Relaxed structures: Fm-3m Pt(100) on Fm-3m MgS(100)

9 cells of Pt(100) on 5 of MgS(100), with [01-1] along [01-3]; the film is strained by −1.9% and −1.9% in the plane and +2.9% along its normal. The learned potential PET-MAD placed the film on the substrate, for up to three pairs of terminations. DFT then relaxed up to 6 Å on each side of the interface, with the rest of the substrate held and the rest of the film rigid, and the same atoms of each slab alone.

The interface (Mg35Pt54S35), relaxed in r2SCAN+rVV10:
124
Lattice="3.6629 7.3259 0 -7.3259 3.6629 0 0 0 43.2" pbc="T T F"
S -1.833 1.828 7.601
S -5.496 5.491 7.601
S -1.833 5.491 7.601
S 1.83 5.491 7.601
S -1.833 9.153 7.601
Mg -3.666 3.662 7.784
Mg -0.003 3.662 7.784
Mg -3.666 7.325 7.784
Mg -0.003 7.325 7.784
Mg 3.66 7.325 7.784
Mg -1.832 1.831 10.212
Mg -5.495 5.494 10.212
Mg -1.832 5.494 10.212
Mg 1.831 5.494 10.212
Mg -1.832 9.156 10.212
S -3.664 3.66 10.292
S -0.001 3.66 10.292
S -3.664 7.323 10.292
S -0.001 7.323 10.292
S -3.664 10.986 10.292
Mg 0 0 12.856
S -1.832 1.831 12.856
Mg -3.663 3.663 12.856
Mg 0 3.663 12.856
S -5.494 5.494 12.856
S -1.832 5.494 12.856
S 1.831 5.494 12.856
Mg -3.663 7.326 12.856
Mg 0 7.326 12.856
S -1.832 9.157 12.856
S 0 0 15.446
Mg -1.832 1.831 15.446
S -3.663 3.663 15.446
S 0 3.663 15.446
Mg -5.494 5.494 15.446
Mg -1.832 5.494 15.446
Mg 1.831 5.494 15.446
S -3.663 7.326 15.446
S 0 7.326 15.446
Mg -1.832 9.157 15.446
Mg 0 0 18.036
S -1.832 1.831 18.036
Mg -3.663 3.663 18.036
Mg 0 3.663 18.036
S -5.494 5.494 18.036
S -1.832 5.494 18.036
S 1.831 5.494 18.036
Mg -3.663 7.326 18.036
Mg 0 7.326 18.036
S -1.832 9.157 18.036
Mg -1.836 1.861 20.599
S -7.324 3.662 20.574
S -3.666 3.677 20.634
Mg -5.518 5.493 20.618
Mg -1.831 5.493 20.619
Mg 1.857 5.492 20.616
S 0.005 7.308 20.633
Mg -1.825 9.123 20.599
S -0.003 3.699 20.668
S -3.66 7.285 20.668
Mg -3.663 10.986 23.101
S -1.848 1.844 23.172
Mg -3.65 3.653 23.236
S -5.544 5.441 23.23
S 1.88 5.541 23.22
Mg -0.012 7.331 23.238
S -1.812 9.139 23.17
Mg 0.055 3.595 23.324
Mg -3.715 7.389 23.33
S -1.828 5.488 23.477
Pt -6.575 4.826 25.435
Pt 2.929 6.117 25.423
Pt -1.784 2.37 25.486
Pt -1.854 8.584 25.48
Pt -0.561 4.862 25.594
Pt -3.07 6.086 25.579
Pt -5.481 7.305 25.715
Pt -4.199 3.623 25.809
Pt 0.563 7.324 25.806
Pt -1.142 0.603 27.594
Pt -0.004 3.006 27.631
Pt -3.625 7.941 27.624
Pt -2.485 10.342 27.6
Pt -2.373 4.229 27.679
Pt -4.849 5.487 27.678
Pt 1.226 5.462 27.681
Pt -1.26 6.719 27.678
Pt 0.017 9.135 27.71
Pt -1.797 2.4 29.701
Pt -4.261 3.638 29.677
Pt -6.686 4.86 29.67
Pt -0.594 4.863 29.697
Pt -3.031 6.083 29.698
Pt -5.475 7.304 29.677
Pt 0.637 7.307 29.675
Pt -1.828 8.544 29.7
Pt -4.263 9.749 29.671
Pt 0.02 3.03 31.704
Pt -2.422 4.251 31.704
Pt -4.864 5.472 31.704
Pt 1.241 5.472 31.704
Pt -1.201 6.693 31.704
Pt -3.643 7.914 31.704
Pt 2.462 7.914 31.704
Pt 0.02 9.135 31.704
Pt -2.422 10.356 31.704
Pt -1.812 2.419 33.72
Pt -4.254 3.64 33.72
Pt -6.696 4.861 33.72
Pt -0.591 4.861 33.72
Pt -3.033 6.082 33.72
Pt -5.475 7.303 33.72
Pt 0.63 7.303 33.72
Pt -1.812 8.524 33.72
Pt -4.254 9.745 33.72
Pt 0.02 3.031 35.688
Pt -2.422 4.252 35.688
Pt -4.864 5.473 35.688
Pt 1.241 5.473 35.688
Pt -1.201 6.694 35.688
Pt -3.643 7.915 35.688
Pt 2.462 7.915 35.688
Pt 0.02 9.136 35.688
Pt -2.422 10.357 35.688

The strained slab of Fm-3m Pt(100) alone (Pt54), relaxed in r2SCAN+rVV10:
54
Lattice="3.6629 7.3259 0 -7.3259 3.6629 0 0 0 23.04" pbc="T T F"
Pt -1.803 2.416 6.511
Pt -4.246 3.635 6.511
Pt -6.688 4.856 6.511
Pt -0.584 4.859 6.511
Pt -3.027 6.079 6.511
Pt -5.469 7.3 6.511
Pt 0.637 7.301 6.511
Pt -1.806 8.52 6.511
Pt -4.248 9.742 6.511
Pt 0.027 3.026 8.498
Pt -2.415 4.247 8.498
Pt -4.857 5.467 8.498
Pt 1.247 5.469 8.499
Pt -1.195 6.69 8.498
Pt -3.637 7.91 8.498
Pt 2.469 7.91 8.499
Pt 0.027 9.131 8.498
Pt -2.415 10.351 8.498
Pt -1.804 2.415 10.509
Pt -4.246 3.635 10.508
Pt -6.688 4.856 10.509
Pt -0.584 4.857 10.508
Pt -3.026 6.077 10.509
Pt -5.468 7.298 10.509
Pt 0.637 7.299 10.509
Pt -1.805 8.519 10.509
Pt -4.247 9.74 10.509
Pt 0.027 3.023 12.524
Pt -2.415 4.244 12.524
Pt -4.857 5.465 12.524
Pt 1.248 5.465 12.524
Pt -1.194 6.686 12.524
Pt -3.636 7.907 12.524
Pt 2.469 7.907 12.524
Pt 0.027 9.128 12.524
Pt -2.415 10.349 12.524
Pt -1.805 2.413 14.541
Pt -4.247 3.634 14.541
Pt -6.689 4.854 14.541
Pt -0.584 4.854 14.541
Pt -3.026 6.075 14.541
Pt -5.468 7.296 14.541
Pt 0.637 7.297 14.541
Pt -1.805 8.518 14.541
Pt -4.247 9.739 14.541
Pt 0.026 3.024 16.508
Pt -2.416 4.245 16.508
Pt -4.857 5.466 16.508
Pt 1.247 5.466 16.508
Pt -1.194 6.687 16.508
Pt -3.636 7.908 16.508
Pt 2.468 7.908 16.508
Pt 0.026 9.129 16.508
Pt -2.416 10.35 16.508
